Relaxed structures: P42/mnm ZnF2(101) on C2/c Nb2O5(100)

1 cell of ZnF2(101) on 1 of Nb2O5(100), with [010] along [010]; the film is strained by +4.0% and −1.6% in the plane and −1.1% along its normal. The learned potential PET-MAD placed the film on the substrate, for up to three pairs of terminations. DFT then relaxed up to 6 Å on each side of the interface, with the rest of the substrate held and the rest of the film rigid, and the same atoms of each slab alone.

The interface (28 F, 12 Nb, 30 O and 14 Zn atoms), relaxed in r2SCAN+rVV10:
84
Lattice="4.868 0 0 0 5.5447 0 0 0 50.4" pbc="T T F"
O 4.728 2.349 7.478
O 0.142 5.122 7.482
Nb 3.782 0.767 8.28
O 2.331 2.125 8.264
Nb 1.077 3.539 8.279
O 2.537 4.896 8.261
O 4.353 0.87 10.07
O 0.513 3.641 10.071
O 2.152 0.005 11.407
O 2.714 2.777 11.407
Nb 3.685 1.32 11.808
Nb 1.184 4.093 11.808
O 0.352 2.2 12.614
O 4.516 4.972 12.614
O 2.786 1.142 13.706
O 2.082 3.915 13.706
Nb 1.259 2.033 14.521
Nb 3.609 4.805 14.521
O 0.276 0.571 14.903
O 4.592 3.344 14.903
O 1.948 2.5 16.243
O 2.92 5.272 16.243
O 4.592 1.657 17.582
O 0.276 4.429 17.582
Nb 3.609 0.195 17.964
Nb 1.259 2.967 17.964
O 2.082 1.086 18.78
O 2.786 3.858 18.78
O 4.519 0.028 19.87
O 0.35 2.8 19.87
Nb 1.176 0.919 20.687
Nb 3.692 3.692 20.687
O 2.708 2.233 21.076
O 2.16 5.006 21.076
O 0.474 1.388 22.403
O 4.394 4.161 22.404
O 2.657 0.412 23.853
O 2.211 3.184 23.853
Nb 1.139 1.749 24.149
Nb 3.728 4.521 24.149
O 4.575 2.704 24.971
O 0.292 5.477 24.971
F 2.005 1.603 26.116
F 2.863 4.374 26.116
Zn 3.711 2.563 26.77
Zn 1.156 5.335 26.77
F 4.526 0.901 27.565
F 0.342 3.675 27.565
F 2.769 2.549 28.581
F 2.095 5.322 28.582
Zn 3.629 0.874 29.363
Zn 1.237 3.646 29.364
F 0.288 1.998 30.119
F 4.579 4.772 30.119
F 2.688 0.738 31.142
F 2.18 3.51 31.142
Zn 1.217 1.905 31.921
Zn 3.65 4.677 31.921
F 0.254 0.299 32.701
F 4.614 3.073 32.702
F 2.18 1.797 33.715
F 2.688 4.569 33.716
Zn 1.217 0.191 34.494
Zn 3.65 2.964 34.494
F 4.614 1.36 35.275
F 0.254 4.13 35.275
F 2.18 0.083 36.289
F 2.688 2.855 36.289
Zn 3.65 1.25 37.068
Zn 1.217 4.022 37.067
F 0.254 2.417 37.848
F 4.614 5.191 37.848
F 2.711 1.159 38.878
F 2.159 3.933 38.876
Zn 1.25 2.306 39.651
Zn 3.621 5.077 39.651
F 0.286 0.664 40.316
F 4.588 3.437 40.318
F 2.17 2.151 41.514
F 2.702 4.924 41.514
Zn 1.079 0.494 42.149
Zn 3.794 3.266 42.147
F 4.628 1.722 42.907
F 0.243 4.496 42.908

The strained slab of P42/mnm ZnF2(101) alone (28 F and 14 Zn atoms), relaxed in r2SCAN+rVV10:
42
Lattice="4.868 0 0 0 5.5447 0 0 0 30.24" pbc="T T F"
F 2.189 1.446 6.711
F 2.673 4.218 6.709
Zn 3.509 2.673 7.467
Zn 1.355 5.444 7.468
F 4.598 1.008 8.102
F 0.266 3.782 8.103
F 2.717 2.498 9.299
F 2.15 5.271 9.299
Zn 3.682 0.857 9.962
Zn 1.184 3.628 9.963
F 0.277 2.001 10.734
F 4.591 4.772 10.733
F 2.688 0.742 11.765
F 2.18 3.514 11.765
Zn 1.218 1.909 12.543
Zn 3.65 4.681 12.544
F 0.255 0.303 13.324
F 4.615 3.077 13.324
F 2.18 1.801 14.338
F 2.688 4.573 14.338
Zn 1.218 0.195 15.117
Zn 3.65 2.968 15.117
F 4.615 1.364 15.898
F 0.255 4.134 15.897
F 2.18 0.087 16.911
F 2.688 2.859 16.912
Zn 3.65 1.254 17.691
Zn 1.218 4.026 17.69
F 0.255 2.421 18.471
F 4.615 5.195 18.471
F 2.712 1.163 19.5
F 2.159 3.937 19.499
Zn 1.25 2.31 20.273
Zn 3.622 5.081 20.274
F 0.286 0.668 20.939
F 4.588 3.441 20.941
F 2.171 2.155 22.136
F 2.702 4.928 22.136
Zn 1.079 0.498 22.772
Zn 3.795 3.27 22.77
F 4.628 1.726 23.53
F 0.244 4.5 23.531
